Relaxed structures: P63/mmc Ti(0001) on P63/mmc Ti3Al(0001)

4 cells of Ti(0001) on 1 of Ti3Al(0001), with [1-210] along [11-20]; the film is strained by −2.0% and −2.0% in the plane and +1.3% along its normal. The learned potential PET-MAD placed the film on the substrate, for up to three pairs of terminations. DFT then relaxed up to 6 Å on each side of the interface, with the rest of the substrate held and the rest of the film rigid, and the same atoms of each slab alone.

The interface (Al5Ti35), relaxed in r2SCAN+rVV10:
40
Lattice="5.7405 0 0 -2.8702 4.9714 0 0 0 34.56" pbc="T T F"
Al -0.004 3.312 6.858
Ti 1.517 0.874 6.965
Ti 4.214 0.877 6.958
Ti 2.867 3.208 6.962
Ti 0.002 1.684 9.187
Al 2.871 1.658 9.243
Ti -1.413 4.133 9.189
Ti 1.416 4.131 9.186
Ti 1.465 0.846 11.528
Ti 4.276 0.846 11.528
Al 0 3.314 11.528
Ti 2.87 3.28 11.528
Ti 0.003 1.69 13.82
Al 2.873 1.655 13.821
Ti -1.402 4.123 13.821
Ti 1.408 4.124 13.82
Ti 1.469 0.843 16.141
Ti 4.282 0.842 16.142
Al 0.005 3.311 16.12
Ti 2.874 3.279 16.141
Ti 0.008 1.66 18.445
Ti -1.422 4.136 18.442
Ti 1.436 4.135 18.444
Ti 2.877 1.653 18.511
Ti 1.429 0.823 20.81
Ti 4.312 0.825 20.813
Ti 0.001 3.314 20.767
Ti 2.873 3.322 20.811
Ti -0.001 1.657 23.14
Ti 2.87 1.657 23.14
Ti -1.436 4.143 23.14
Ti 1.434 4.143 23.14
Ti 1.435 0.827 25.528
Ti 4.305 0.827 25.528
Ti 0 3.313 25.528
Ti 2.87 3.313 25.528
Ti -0.005 1.65 27.726
Ti 2.865 1.65 27.726
Ti -1.44 4.136 27.726
Ti 1.43 4.136 27.726

The strained slab of P63/mmc Ti(0001) alone (Ti20), relaxed in r2SCAN+rVV10:
20
Lattice="5.7405 0 0 -2.8702 4.9714 0 0 0 22.4" pbc="T T F"
Ti 0.005 1.656 6.611
Ti 2.875 1.656 6.611
Ti -1.43 4.142 6.611
Ti 1.44 4.142 6.611
Ti 1.451 0.822 8.795
Ti 4.321 0.822 8.795
Ti 0.015 3.307 8.795
Ti 2.886 3.307 8.795
Ti 0.018 1.649 11.196
Ti 2.888 1.649 11.196
Ti -1.417 4.135 11.196
Ti 1.453 4.135 11.196
Ti 1.453 0.819 13.583
Ti 4.324 0.819 13.583
Ti 0.018 3.305 13.583
Ti 2.889 3.305 13.583
Ti 0.013 1.642 15.781
Ti 2.883 1.642 15.781
Ti -1.422 4.128 15.781
Ti 1.448 4.128 15.781
